Relaxed point defects in Ba3AgTeFO6 (P21/m)

Each is one defect in a periodic cell, named by the atoms that it adds and removes. Nearby atoms may have rearranged, and its site needn't be the most stable one. Unless it was free, the lattice is the bulk crystal's, which may come from another functional.

Te in place of one F atom (Ag8Ba24F7O48Te9, charge -1), loosely relaxed in r2SCAN:
96
Lattice="0 -11.8198 0 12.2485 0 -0.015 3.0425 -5.9099 11.0473" pbc="T T T"
F 9.021 -7.699 0.933
F 2.62 -7.384 0.876
F 2.582 -1.476 0.873
F 9.048 -1.113 0.913
O 6.431 -10.343 1.249
O 12.302 -10.352 1.359
Ba 6.293 -7.351 1.423
Ba 12.224 -7.363 1.449
O 6.275 -4.452 1.36
O 12.426 -4.451 1.404
Ba 6.337 -1.531 1.415
Ba 12.186 -1.519 1.444
Ba 2.903 -10.358 1.626
Ba 9.16 -10.332 1.643
Ba 2.961 -4.431 1.644
Ba 9.101 -4.489 2.116
O 4.768 -11.738 2.893
O 4.753 -8.978 2.91
O 4.68 -5.822 3.079
O 4.702 -3.035 3.06
Te 6.073 -10.353 3.213
O 10.846 -11.719 3.27
O 10.855 -8.968 3.263
O 10.957 -5.853 3.316
Te 5.99 -4.437 3.312
O 10.928 -3.055 3.299
O 1.304 -11.714 3.442
Te 12.195 -10.348 3.351
O 1.309 -8.983 3.435
Te 12.288 -4.439 3.376
Ag 9.15 -13.3 3.529
Ag 3.089 -13.236 3.503
O 7.437 -11.704 3.457
O 7.422 -8.989 3.466
Ag 3.089 -7.463 3.517
Ag 9.144 -7.411 3.549
O 1.399 -5.801 3.47
O 7.346 -5.827 3.536
O 1.378 -3.056 3.457
O 7.373 -3.071 3.519
O 5.661 -10.363 5.083
O 5.693 -4.42 5.189
O 12.043 -10.342 5.268
O 12.117 -4.428 5.281
Ba 6.095 -13.311 5.45
Ba 12.241 -13.294 5.458
Ba 6.099 -7.385 5.461
Ba 12.236 -7.4 5.457
Ba 9.237 -10.354 5.575
Ba 2.993 -10.347 5.603
Ba 2.992 -4.433 5.551
Ba 9.245 -4.431 5.713
O 3.364 -13.419 5.786
O 9.377 -13.423 5.804
O 9.373 -7.259 5.806
O 3.385 -7.244 5.792
Ag 6.153 -10.344 7.347
Ag 6.103 -4.437 7.437
O 14.022 -12.006 7.483
Ag 12.279 -10.341 7.502
O 14.023 -8.667 7.46
Ag 12.25 -4.431 7.546
O 7.777 -14.663 7.641
O 14.036 -14.719 7.627
O 7.829 -11.943 7.557
O 7.836 -8.752 7.56
O 7.766 -6.034 7.643
O 14.048 -5.954 7.628
Te 3.135 -13.329 7.688
Te 9.175 -13.334 7.709
Te 3.14 -7.354 7.69
Te 9.173 -7.351 7.71
O 10.538 -12.015 7.783
O 4.492 -11.944 7.773
O 4.491 -8.744 7.772
O 10.545 -8.659 7.781
O 10.472 -14.759 7.912
O 4.493 -14.673 7.906
O 4.502 -6.016 7.931
O 10.46 -5.914 7.907
Ba 12.334 -13.476 9.367
Ba 6.158 -13.275 9.4
Ba 6.159 -7.423 9.408
Ba 12.336 -7.18 9.356
Ba 9.062 -10.344 9.522
Ba 8.982 -16.251 9.608
Ba 3.105 -16.248 9.587
Ba 3.285 -10.342 9.561
O 2.989 -13.27 9.683
O 8.968 -13.288 9.705
O 2.979 -7.421 9.68
O 8.97 -7.393 9.707
F 6.273 -16.235 10.141
F 12.666 -16.231 10.136
F 6.214 -10.338 10.109
Te 12.322 -10.311 10.16

Te in place of one O atom (Ag8Ba24F8O47Te9, charge +2), loosely relaxed in r2SCAN:
96
Lattice="0 -11.8198 0 12.2485 0 -0.015 3.0425 -5.9099 11.0473" pbc="T T T"
F 8.667 -7.046 0.831
F 8.811 -1.482 0.834
F 3.069 -7.44 1.004
F 2.907 -1.64 1.018
O 0.413 -10.546 1.189
Ba 12.463 -7.153 1.252
O 12.471 -4.351 1.303
Ba 8.848 -10.482 1.418
O 6.039 -10.325 1.365
O 6.181 -4.469 1.389
Ba 6.12 -1.569 1.433
Ba 12.321 -1.505 1.401
Ba 6.116 -7.39 1.49
Ba 3.109 -4.483 1.647
Ba 9.096 -4.47 1.639
Ba 3.111 -10.164 1.661
O 10.73 -8.886 2.226
O 10.753 -11.593 2.874
Te 11.979 -10.101 2.947
O 1.089 -8.738 3.147
O 10.958 -5.815 3.057
O 4.706 -11.778 3.241
O 10.916 -3.054 3.18
O 7.4 -11.832 3.258
O 7.479 -9.064 3.328
O 4.759 -5.832 3.311
Te 12.281 -4.437 3.28
O 4.748 -3.09 3.282
Ag 9.215 -13.274 3.425
Te 6.096 -10.406 3.352
Ag 9.338 -7.534 3.427
O 7.501 -5.829 3.425
O 1.446 -5.749 3.383
Te 6.124 -4.473 3.367
O 7.474 -3.086 3.377
O 4.755 -9.015 3.474
O 1.411 -3.045 3.469
Ag 3.194 -13.422 3.556
Ag 2.985 -7.449 3.758
Te 1.516 -11.66 4.37
O 11.438 -9.761 4.798
O 12.045 -4.549 5.182
O 6.199 -10.5 5.269
O 6.041 -4.438 5.28
Ba 6.303 -7.354 5.427
Ba 6.238 -13.375 5.498
Ba 12.215 -7.267 5.505
Ba 11.8 -13.812 5.623
Ba 8.981 -10.395 5.634
Ba 9.018 -4.547 5.584
Ba 3.124 -4.427 5.643
O 9.18 -7.383 5.732
O 9.114 -13.456 5.785
O 3.505 -13.071 5.904
Ba 3.725 -10.091 5.986
O 3.58 -7.259 6.006
Ag 12.483 -10.596 6.567
O 13.913 -14.522 7.451
O 14.002 -8.693 7.534
O 10.529 -12.009 7.625
O 10.53 -8.845 7.632
O 13.974 -5.971 7.577
Ag 6.015 -4.467 7.613
Ag 12.246 -4.487 7.563
Te 9.136 -13.357 7.715
O 7.796 -11.985 7.669
O 13.94 -11.792 7.724
O 7.796 -8.768 7.665
Te 9.205 -7.447 7.656
O 10.578 -6.095 7.704
O 7.859 -6.043 7.681
O 10.478 -14.754 7.782
O 7.769 -14.723 7.759
Te 3.053 -13.208 7.759
Ag 6.161 -10.337 7.817
O 4.365 -14.611 7.939
Te 3.083 -7.31 7.87
O 4.384 -11.83 8.138
O 4.428 -8.679 8.199
O 4.373 -5.93 8.244
Ba 12.194 -7.572 9.31
Ba 12.2 -13.216 9.373
Ba 9.158 -16.298 9.543
Ba 6.202 -13.323 9.455
Ba 9.292 -10.402 9.544
Ba 6.268 -7.296 9.499
Ba 2.8 -16.147 9.613
Ba 2.777 -10.266 9.639
O 2.75 -13.3 9.712
O 9.151 -13.292 9.687
O 9.191 -7.458 9.654
O 14.897 -7.363 9.789
F 12.286 -15.991 10.006
F 12.248 -10.282 10.07
F 6.536 -16.331 10.2
F 6.677 -10.628 10.222

Te in place of one O atom (Ag8Ba24F8O47Te9, charge +4), loosely relaxed in r2SCAN:
96
Lattice="0 -11.8198 0 12.2485 0 -0.015 3.0425 -5.9099 11.0473" pbc="T T T"
F 2.019 -2.283 0.47
F 2.714 -7.353 0.888
F 9.085 -1.648 0.891
F 8.964 -7.54 0.988
O 12.299 -10.273 1.334
Ba 6.471 -1.57 1.282
Ba 11.814 -1.524 1.279
O 6.063 -10.43 1.435
O 12.157 -4.453 1.36
O 6.258 -4.368 1.353
Ba 6.246 -7.333 1.486
Ba 12.161 -7.293 1.498
Ba 2.869 -4.583 1.536
Ba 2.889 -9.94 1.585
Ba 9.201 -10.279 1.656
Ba 9.184 -4.47 1.667
Ag 2.502 -1.247 2.331
O 4.534 -3.084 3.028
O 4.763 -5.785 3.124
O 10.912 -11.678 3.248
O 10.789 -8.948 3.238
O 7.346 -11.821 3.325
Te 12.217 -10.24 3.315
O 4.719 -9.054 3.308
Te 6.111 -4.426 3.318
Te 12.188 -4.36 3.338
O 1.276 -2.98 3.296
O 10.775 -3.033 3.277
O 1.445 -11.467 3.434
Te 6.147 -10.323 3.37
O 1.247 -8.776 3.355
O 1.308 -5.729 3.382
O 10.837 -5.749 3.384
O 7.391 -2.99 3.393
Ag 3.078 -7.3 3.509
O 7.465 -5.765 3.454
Ag 9.151 -7.354 3.59
Ag 9.227 -13.212 3.659
O 7.468 -9.064 3.697
Te 4.333 -13.216 4.1
O 5.475 -10.946 5.032
O 12.143 -10.231 5.238
O 5.797 -4.318 5.182
O 12.186 -4.306 5.26
Ba 12.365 -13.239 5.399
Ba 12.271 -7.287 5.446
O 2.985 -13.343 5.468
Ba 2.837 -10.139 5.621
Ba 6.067 -7.191 5.563
Ba 2.93 -4.481 5.585
Ba 9.418 -4.499 5.637
Ba 9.453 -10.242 5.723
Ba 6.877 -13.448 5.804
O 9.434 -7.423 5.85
O 3.16 -7.346 5.769
O 9.622 -13.456 6.043
Ag 6.156 -10.283 7.201
O 14.062 -11.928 7.51
Ag 6.169 -4.378 7.513
O 14.108 -14.618 7.601
O 4.574 -14.55 7.582
O 4.494 -11.858 7.584
Ag 12.285 -10.301 7.628
O 7.776 -8.732 7.634
O 13.954 -8.703 7.645
O 7.806 -6.007 7.577
O 13.924 -5.962 7.568
Ag 12.251 -4.313 7.615
Te 3.192 -13.245 7.694
O 8.019 -11.918 7.671
Te 9.167 -7.374 7.738
Te 3.06 -7.315 7.681
O 4.423 -5.948 7.734
O 4.44 -8.675 7.753
O 7.996 -14.659 7.873
O 10.497 -8.762 7.939
O 10.503 -5.981 7.879
Te 9.387 -13.286 7.962
O 10.701 -11.899 8.063
O 10.68 -14.655 8.317
Ba 12.32 -7.313 9.325
Ba 6.183 -13.169 9.38
Ba 6.109 -7.331 9.365
Ba 3.096 -16.233 9.547
Ba 12.518 -13.182 9.482
Ba 9.033 -16.305 9.638
O 3.171 -13.218 9.639
Ba 3.177 -10.251 9.573
Ba 9.007 -10.307 9.601
O 2.938 -7.282 9.64
O 8.973 -7.345 9.728
O 9.034 -13.155 9.902
F 6.236 -10.53 9.994
F 6.171 -16.391 10.146
F 12.726 -16.517 10.236
F 12.784 -10.502 10.196

Te in place of one O atom (Ag8Ba24F8O47Te9, charge -2), loosely relaxed in r2SCAN:
96
Lattice="0 -11.8198 0 12.2485 0 -0.015 3.0425 -5.9099 11.0473" pbc="T T T"
F 2.483 -7.026 0.866
F 9.212 -7.03 0.875
F 9.271 -1.449 0.9
O 6.614 -10.077 1.086
Te 3.477 -0.802 1.067
O 12.451 -10.289 1.391
Ba 6.385 -7.448 1.445
O 6.534 -4.379 1.375
Ba 12.301 -1.452 1.389
Ba 12.093 -7.214 1.493
O 12.078 -4.518 1.472
Ba 6.566 -1.659 1.452
Ba 9.122 -10.548 1.645
Ba 2.998 -4.342 1.613
Ba 2.862 -9.588 1.697
Ba 9.246 -4.426 1.75
O 4.82 -5.819 2.921
O 10.701 -8.994 2.992
O 4.923 -3.071 3.237
O 11.005 -11.711 3.286
Te 6.014 -10.453 3.274
O 4.788 -8.793 3.293
Te 6.166 -4.521 3.342
O 1.33 -2.954 3.314
O 10.876 -2.946 3.295
O 7.477 -11.945 3.426
Te 12.183 -10.197 3.354
O 1.104 -8.645 3.441
O 7.481 -5.95 3.447
Te 12.216 -4.324 3.424
Ag 9.173 -7.469 3.528
O 1.348 -5.66 3.506
Ag 3.218 -13.035 3.625
Ag 3.092 -7.162 3.622
O 10.854 -5.697 3.578
Ag 9.229 -13.278 3.672
O 1.434 -11.336 3.702
O 7.443 -9.225 3.661
O 7.6 -3.261 3.662
O 5.619 -10.725 5.188
O 11.839 -10.017 5.233
O 5.807 -4.695 5.227
O 12.218 -4.153 5.33
Ba 12.314 -13.197 5.421
Ba 6.123 -7.41 5.426
Ba 6.204 -13.444 5.519
Ba 12.203 -7.293 5.533
Ba 9.2 -10.364 5.569
Ba 3.008 -4.352 5.59
Ba 3.021 -10.221 5.694
Ba 9.281 -4.465 5.672
O 3.282 -13.303 5.798
O 9.304 -7.367 5.812
O 9.613 -13.468 5.943
O 3.328 -7.343 5.853
Ag 6.178 -10.395 7.32
Ag 12.243 -10.394 7.482
O 14.015 -5.893 7.526
Ag 6.121 -4.487 7.546
O 7.785 -14.624 7.636
O 13.896 -12.002 7.582
O 8.011 -11.922 7.558
O 7.98 -8.926 7.614
O 13.828 -8.614 7.566
Ag 12.233 -4.395 7.612
O 14.101 -14.708 7.656
Te 3.117 -13.258 7.728
O 10.673 -8.718 7.727
Te 9.238 -7.438 7.715
Te 3.035 -7.334 7.743
O 7.755 -6.196 7.718
O 4.554 -14.53 7.827
Te 9.261 -13.374 7.816
O 10.488 -5.971 7.813
O 4.34 -11.783 7.874
O 4.23 -8.853 7.859
O 10.721 -12.108 7.983
O 4.505 -6.105 7.977
O 10.45 -14.855 8.152
Ba 6.176 -7.87 9.259
Ba 12.382 -13.524 9.427
Ba 6.198 -13.037 9.404
Ba 12.274 -7.276 9.371
Ba 3.25 -16.218 9.644
Ba 9.404 -10.379 9.598
Ba 2.777 -10.283 9.627
Ba 8.788 -16.352 9.697
O 2.937 -13.243 9.714
O 9.236 -7.517 9.685
O 2.721 -7.277 9.677
O 8.977 -13.255 9.774
F 12.839 -16.204 10.2
F 6.145 -15.538 10.188
F 6.868 -10.511 10.152
F 12.308 -10.016 10.195
F 4.577 -9.081 10.894

Te in place of one O atom (Ag8Ba24F8O47Te9, charge +1, atomic moments summing to 0.9 μB), relaxed in r2SCAN:
96
Lattice="0 -11.8198 0 12.2485 0 -0.015 3.0425 -5.9099 11.0473" pbc="T T T"
F 8.607 -6.983 0.804
F 8.749 -1.527 0.828
F 3.112 -7.415 1.006
F 2.966 -1.653 1.013
O 0.475 -10.543 1.16
Ba 12.499 -7.113 1.219
O 12.486 -4.338 1.3
Ba 8.814 -10.48 1.398
O 6.041 -10.312 1.366
O 6.17 -4.445 1.4
Ba 12.368 -1.503 1.416
Ba 6.093 -7.37 1.5
Ba 6.09 -1.543 1.474
Ba 9.071 -4.44 1.641
Ba 3.122 -10.157 1.677
Ba 3.101 -4.463 1.675
O 10.738 -8.87 2.026
O 10.75 -11.569 2.721
Te 11.945 -10.058 2.872
O 10.935 -5.817 3.003
O 1.043 -8.681 3.095
O 10.899 -3.055 3.162
O 7.42 -11.798 3.284
O 4.731 -11.732 3.285
O 7.491 -9.039 3.325
O 4.753 -5.821 3.333
Te 12.251 -4.443 3.28
O 4.742 -3.082 3.306
Ag 9.258 -13.233 3.443
Te 6.105 -10.382 3.365
Ag 9.376 -7.565 3.396
O 1.415 -5.754 3.412
O 7.496 -5.812 3.436
Te 6.116 -4.46 3.381
O 7.466 -3.076 3.396
O 4.776 -8.98 3.474
O 1.361 -3.075 3.522
Ag 3.157 -13.392 3.629
Ag 2.958 -7.481 3.801
Te 1.427 -11.595 4.324
O 11.307 -9.663 4.656
O 11.938 -4.576 5.176
O 6.218 -10.445 5.288
O 6.038 -4.431 5.298
Ba 6.309 -7.367 5.423
Ba 6.265 -13.358 5.483
Ba 12.204 -7.284 5.466
Ba 8.97 -10.393 5.624
Ba 9.033 -4.543 5.577
Ba 3.152 -4.436 5.644
Ba 11.873 -13.822 5.66
O 9.194 -7.383 5.732
O 9.164 -13.453 5.787
O 3.566 -13.143 5.943
Ba 3.688 -10.169 5.994
O 3.603 -7.299 6.018
Ag 12.355 -10.496 6.639
O 13.943 -14.575 7.462
O 14.009 -8.718 7.544
Ag 12.258 -4.508 7.529
O 10.547 -8.855 7.64
O 13.986 -6.001 7.567
Ag 6.022 -4.476 7.622
O 7.796 -14.729 7.743
Te 9.157 -13.355 7.715
O 7.805 -11.994 7.667
O 10.544 -11.998 7.652
O 13.971 -11.845 7.697
O 7.812 -8.782 7.667
Te 9.212 -7.455 7.655
O 7.865 -6.053 7.682
O 10.584 -6.105 7.717
O 10.509 -14.737 7.804
Te 3.07 -13.241 7.782
Ag 6.162 -10.349 7.827
Te 3.091 -7.335 7.876
O 4.373 -14.647 8.023
O 4.4 -11.857 8.172
O 4.424 -8.714 8.213
O 4.381 -5.961 8.255
Ba 12.2 -7.565 9.32
Ba 12.216 -13.224 9.385
Ba 9.175 -16.309 9.537
Ba 6.223 -13.332 9.454
Ba 6.281 -7.315 9.494
Ba 2.792 -16.171 9.638
Ba 9.293 -10.402 9.558
Ba 2.757 -10.29 9.632
O 2.723 -13.322 9.728
O 9.142 -13.295 9.69
O 9.192 -7.471 9.658
O 14.899 -7.391 9.793
F 12.262 -16.055 9.97
F 12.247 -10.288 10.064
F 6.571 -16.338 10.208
F 6.687 -10.603 10.246

Te in place of one O atom (Ag8Ba24F8O47Te9, charge -1, atomic moments summing to 0.8 μB), loosely relaxed in r2SCAN:
96
Lattice="0 -11.8198 0 12.2485 0 -0.015 3.0425 -5.9099 11.0473" pbc="T T T"
F 9.181 -7.1 0.89
F 2.498 -7.025 0.873
F 9.302 -1.375 0.911
Te 3.573 -0.76 1.121
O 6.538 -10.114 1.23
O 12.382 -10.286 1.396
Ba 6.371 -7.386 1.431
O 6.518 -4.443 1.373
Ba 6.615 -1.749 1.388
Ba 12.309 -1.44 1.424
Ba 12.101 -7.223 1.511
O 12.074 -4.524 1.471
Ba 9.188 -10.494 1.636
Ba 2.8 -9.583 1.648
Ba 3.003 -4.365 1.632
Ba 9.261 -4.452 1.755
O 4.831 -5.852 2.983
O 10.718 -8.972 3.072
Te 6.069 -10.42 3.239
O 4.787 -8.882 3.212
O 4.929 -3.088 3.214
O 7.383 -11.945 3.32
O 10.937 -11.688 3.315
Te 6.176 -4.524 3.349
O 1.34 -2.965 3.314
O 10.875 -2.952 3.306
Te 12.177 -10.209 3.375
Te 12.222 -4.328 3.426
O 1.134 -8.68 3.452
Ag 9.169 -7.455 3.546
O 7.492 -5.944 3.465
O 1.347 -5.676 3.492
Ag 3.217 -13.053 3.635
O 1.392 -11.404 3.636
Ag 3.092 -7.188 3.616
O 10.857 -5.706 3.573
O 7.612 -3.243 3.614
Ag 9.197 -13.257 3.657
O 7.465 -9.219 3.701
O 5.572 -10.794 5.099
O 5.853 -4.648 5.239
O 11.911 -10.058 5.263
O 12.229 -4.174 5.333
Ba 12.297 -13.216 5.427
Ba 6.173 -13.473 5.521
Ba 6.138 -7.364 5.481
Ba 12.206 -7.295 5.53
Ba 9.256 -10.336 5.62
Ba 3.001 -4.356 5.581
Ba 2.974 -10.237 5.677
Ba 9.293 -4.456 5.666
O 3.267 -13.315 5.799
O 3.345 -7.36 5.838
O 9.298 -7.343 5.826
O 9.57 -13.457 5.917
Ag 6.154 -10.382 7.236
Ag 12.259 -10.377 7.538
O 14.027 -5.908 7.515
O 7.788 -14.628 7.647
O 13.898 -11.991 7.577
O 7.982 -11.918 7.563
O 7.944 -8.904 7.622
O 13.855 -8.619 7.563
Ag 6.116 -4.47 7.575
Ag 12.235 -4.401 7.616
O 14.089 -14.698 7.661
Te 3.113 -13.25 7.731
O 10.649 -8.726 7.72
Te 9.224 -7.428 7.728
Te 3.063 -7.34 7.731
O 4.542 -14.53 7.825
Te 9.246 -13.363 7.797
O 4.264 -8.856 7.848
O 7.76 -6.164 7.754
O 10.49 -5.974 7.839
O 10.696 -12.083 7.939
O 4.347 -11.782 7.85
O 4.519 -6.1 7.957
O 10.455 -14.831 8.119
Ba 6.173 -7.842 9.289
Ba 12.377 -13.486 9.403
Ba 6.187 -13.033 9.401
Ba 12.293 -7.294 9.364
Ba 3.211 -16.214 9.612
Ba 9.379 -10.386 9.585
Ba 2.838 -10.269 9.638
Ba 8.817 -16.334 9.678
O 2.94 -13.228 9.717
O 9.229 -7.524 9.698
O 2.752 -7.274 9.667
O 8.997 -13.254 9.769
F 12.788 -16.176 10.19
F 6.172 -15.56 10.163
F 6.835 -10.495 10.155
F 12.322 -10.016 10.208
F 4.609 -9.011 10.963

Te in place of one Ag atom (Ag7Ba24F8O48Te9, charge +3), loosely relaxed in r2SCAN:
96
Lattice="0 -11.8198 0 12.2485 0 -0.015 3.0425 -5.9099 11.0473" pbc="T T T"
F 2.714 -7.518 0.859
F 2.712 -1.357 0.858
F 9.014 -7.529 0.963
F 9.009 -1.372 0.964
O 6.245 -10.346 1.294
O 6.252 -4.432 1.321
O 12.387 -4.43 1.284
O 12.307 -10.347 1.379
Ba 6.225 -7.396 1.462
Ba 12.283 -7.39 1.45
Ba 6.22 -1.478 1.466
Ba 12.282 -1.479 1.452
Ba 3.02 -10.341 1.612
Ba 2.999 -4.43 1.631
Ba 9.108 -4.426 1.643
Ba 9.152 -10.341 1.663
O 4.735 -5.819 3.147
O 10.866 -5.808 3.116
O 10.864 -3.054 3.123
O 4.748 -11.718 3.172
O 4.749 -8.969 3.174
O 4.73 -3.055 3.156
Te 6.099 -10.343 3.285
Te 12.242 -10.339 3.315
Te 6.074 -4.435 3.307
Te 12.21 -4.43 3.263
O 7.47 -11.707 3.379
O 10.9 -11.687 3.409
O 7.471 -8.98 3.38
O 10.901 -8.991 3.403
O 1.332 -5.794 3.383
O 7.448 -5.794 3.418
O 1.33 -3.065 3.385
O 7.443 -3.07 3.425
Ag 3.052 -13.297 3.477
Ag 9.183 -13.314 3.517
O 1.334 -11.683 3.533
O 1.336 -8.997 3.526
Ag 3.053 -7.384 3.477
Ag 9.184 -7.365 3.517
O 5.953 -10.348 5.202
O 5.854 -4.444 5.213
O 12.002 -4.434 5.17
Ba 12.248 -13.42 5.415
Ba 6.068 -13.322 5.408
Ba 6.065 -7.367 5.4
Ba 12.249 -7.26 5.409
Ba 3.174 -10.345 5.517
Ba 9.017 -10.346 5.488
Ba 3.049 -4.427 5.546
Ba 9.15 -4.426 5.544
O 12.112 -10.332 5.624
O 3.175 -13.243 5.811
O 9.42 -13.222 5.807
O 9.424 -7.478 5.808
O 3.161 -7.447 5.814
Ag 6.101 -10.341 7.509
Te 12.205 -10.33 7.507
Ag 6.101 -4.434 7.501
Ag 12.228 -4.43 7.48
O 7.854 -14.619 7.63
O 13.919 -14.637 7.616
O 13.808 -11.863 7.596
O 13.779 -8.829 7.6
O 7.849 -6.072 7.625
O 13.913 -6.049 7.617
Te 3.038 -13.279 7.709
Te 9.225 -13.277 7.692
O 7.92 -11.867 7.658
O 7.93 -8.826 7.662
Te 3.032 -7.404 7.711
Te 9.222 -7.405 7.69
O 4.399 -14.632 7.845
O 10.59 -14.626 7.808
O 10.727 -11.812 7.787
O 10.749 -8.882 7.793
O 4.395 -6.059 7.849
O 10.587 -6.058 7.798
O 4.343 -11.873 7.853
O 4.326 -8.819 7.852
Ba 6.156 -13.277 9.361
Ba 6.154 -7.417 9.361
Ba 2.995 -16.247 9.542
Ba 9.101 -16.249 9.541
Ba 12.288 -13.4 9.464
Ba 12.282 -7.267 9.468
Ba 2.992 -10.346 9.641
Ba 9.089 -10.345 9.634
O 2.849 -13.251 9.686
O 9.178 -13.228 9.668
O 9.186 -7.454 9.664
O 2.836 -7.437 9.684
F 12.505 -16.258 10.136
F 6.391 -16.248 10.091
F 6.34 -10.325 10.107
F 12.478 -10.363 10.165

Te in place of one Ba atom (Ag8Ba23F8O48Te9, charge +2), loosely relaxed in r2SCAN:
96
Lattice="0 -11.8198 0 12.2485 0 -0.015 3.0425 -5.9099 11.0473" pbc="T T T"
F 8.7 -7.498 0.831
F 8.716 -1.565 0.838
F 3.041 -7.477 0.953
F 3.036 -1.597 0.957
O 0.353 -10.314 1.192
O 6.111 -10.317 1.321
Ba 12.479 -7.299 1.396
O 6.117 -4.407 1.37
O 12.596 -4.415 1.399
Ba 12.47 -1.559 1.381
Ba 9.026 -10.313 1.526
Ba 6.07 -7.373 1.47
Ba 6.073 -1.503 1.47
Ba 3.084 -10.305 1.57
Ba 3.088 -4.409 1.627
Ba 9.11 -4.398 1.599
O 10.908 -11.719 2.804
O 10.909 -8.943 2.839
Te 12.212 -10.335 3.134
O 10.934 -5.812 3.066
O 10.94 -3.027 3.082
O 4.696 -11.699 3.253
O 7.433 -11.717 3.305
Te 6.078 -10.344 3.312
O 4.714 -8.971 3.298
O 4.715 -5.795 3.308
O 7.461 -5.802 3.329
Te 6.095 -4.434 3.35
Te 12.264 -4.424 3.316
Ag 9.226 -13.247 3.358
O 1.332 -11.692 3.389
O 1.328 -8.977 3.423
O 7.444 -8.982 3.354
Ag 9.22 -7.401 3.352
O 4.727 -3.062 3.351
O 7.466 -3.07 3.376
O 1.398 -5.782 3.562
O 1.394 -3.068 3.58
Ag 3.048 -13.292 3.688
Ag 3.052 -7.376 3.739
O 11.768 -10.362 5.002
O 6.022 -10.387 5.238
O 11.894 -4.435 5.194
Ba 12.013 -13.329 5.319
Ba 3.099 -10.353 5.279
Ba 12.006 -7.347 5.31
O 6.03 -4.469 5.272
Ba 6.273 -13.31 5.388
Ba 6.28 -7.362 5.383
Ba 9.041 -10.333 5.538
Ba 3.081 -4.416 5.457
Ba 9.1 -4.421 5.544
O 9.217 -13.329 5.711
O 9.215 -7.352 5.711
O 3.515 -12.887 6.074
O 3.572 -7.849 6.106
Ag 12.202 -10.334 7.195
O 13.89 -6.295 7.33
O 13.906 -14.436 7.396
Ag 12.305 -4.441 7.438
Ag 6.058 -10.3 7.511
Te 9.189 -13.289 7.632
O 7.824 -11.914 7.598
O 10.554 -11.928 7.644
O 10.53 -8.76 7.643
O 7.796 -8.728 7.617
Te 9.187 -7.375 7.632
O 7.838 -5.997 7.644
Ag 6.06 -4.411 7.564
O 10.551 -14.655 7.71
O 7.815 -14.647 7.666
O 10.565 -6.029 7.711
Te 3.075 -13.27 7.86
O 14.087 -11.631 7.917
O 14.11 -9.073 7.919
Te 3.077 -7.407 7.864
O 4.471 -14.533 8.014
O 4.435 -6.104 8.001
O 4.262 -11.628 8.446
O 4.265 -8.999 8.552
Te 2.898 -10.345 9.082
Ba 12.145 -13.225 9.38
Ba 12.14 -7.473 9.375
Ba 9.178 -16.246 9.503
Ba 6.332 -13.185 9.451
Ba 9.246 -10.335 9.528
Ba 6.335 -7.375 9.455
O 9.15 -13.254 9.633
O 9.148 -7.403 9.634
Ba 2.913 -16.236 9.661
O 2.705 -13.437 9.748
O 14.903 -7.187 9.721
F 12.428 -16.242 9.986
F 11.983 -10.352 10.049
F 6.479 -16.436 10.091
F 6.653 -10.499 10.153

Te in place of one Ba atom (Ag8Ba23F8O48Te9, charge +1, atomic moments summing to 0.8 μB), loosely relaxed in r2SCAN:
96
Lattice="0 -11.8198 0 12.2485 0 -0.015 3.0425 -5.9099 11.0473" pbc="T T T"
F 8.685 -7.537 0.819
F 8.706 -1.61 0.831
F 3.046 -7.515 0.941
F 3.04 -1.638 0.947
O 0.366 -10.301 1.198
O 6.131 -10.303 1.32
Ba 12.477 -7.305 1.391
O 6.133 -4.398 1.357
O 12.596 -4.409 1.396
Ba 12.47 -1.556 1.372
Ba 9.033 -10.299 1.533
Ba 6.072 -7.369 1.454
Ba 6.078 -1.502 1.457
Ba 3.073 -10.291 1.601
Ba 3.073 -4.407 1.64
Ba 9.116 -4.385 1.585
O 10.904 -11.716 2.782
O 10.906 -8.936 2.848
O 10.924 -5.808 3.045
Te 12.208 -10.335 3.136
O 10.934 -3.021 3.074
O 4.705 -11.696 3.233
O 7.434 -11.716 3.305
Te 6.081 -10.338 3.312
O 4.725 -8.961 3.296
Ag 9.221 -7.393 3.349
O 4.726 -5.794 3.288
O 7.468 -5.799 3.322
Te 6.101 -4.428 3.335
Te 12.258 -4.423 3.312
O 4.736 -3.055 3.338
Ag 9.232 -13.234 3.359
O 1.324 -11.696 3.395
O 7.448 -8.976 3.372
O 7.474 -3.064 3.379
O 1.322 -8.98 3.455
O 1.39 -5.784 3.553
O 1.39 -3.072 3.584
Ag 3.044 -13.288 3.693
Ag 3.048 -7.369 3.767
O 11.734 -10.385 4.999
O 6.017 -10.396 5.238
O 11.871 -4.444 5.185
Ba 12.024 -13.334 5.32
Ba 3.112 -10.362 5.294
Ba 12.014 -7.338 5.304
O 6.041 -4.47 5.257
Ba 6.264 -13.313 5.387
Ba 6.27 -7.352 5.381
Ba 9.042 -10.331 5.545
Ba 3.095 -4.407 5.491
Ba 9.102 -4.415 5.544
O 9.212 -13.341 5.71
O 9.213 -7.349 5.707
O 3.503 -12.947 6.013
O 3.564 -7.807 6.063
Ag 12.228 -10.322 7.175
O 13.873 -6.247 7.339
O 13.88 -14.487 7.402
Ag 12.3 -4.438 7.437
Ag 6.063 -10.279 7.526
Te 9.192 -13.285 7.632
O 7.818 -11.916 7.586
O 10.548 -11.917 7.629
O 10.533 -8.757 7.635
O 7.798 -8.72 7.616
Te 9.192 -7.37 7.628
O 7.846 -5.987 7.639
Ag 6.079 -4.403 7.588
O 7.824 -14.649 7.676
O 10.559 -14.645 7.71
O 10.571 -6.028 7.703
Te 3.073 -13.306 7.852
O 14.07 -11.594 7.921
O 14.101 -9.079 7.93
Te 3.081 -7.369 7.862
O 4.475 -14.599 8.002
O 4.442 -6.041 7.978
O 4.28 -11.576 8.439
O 4.284 -9.022 8.56
Te 2.899 -10.341 9.092
Ba 6.301 -13.185 9.438
Ba 12.167 -13.2 9.373
Ba 12.164 -7.47 9.369
Ba 6.313 -7.353 9.447
Ba 9.212 -16.243 9.514
Ba 9.231 -10.334 9.526
Ba 2.872 -16.23 9.649
O 9.15 -13.243 9.634
O 9.152 -7.397 9.631
O 14.937 -13.48 9.781
O 14.9 -7.137 9.761
F 12.359 -16.284 10.015
F 11.931 -10.376 10.071
F 6.576 -16.515 10.156
F 6.683 -10.56 10.195
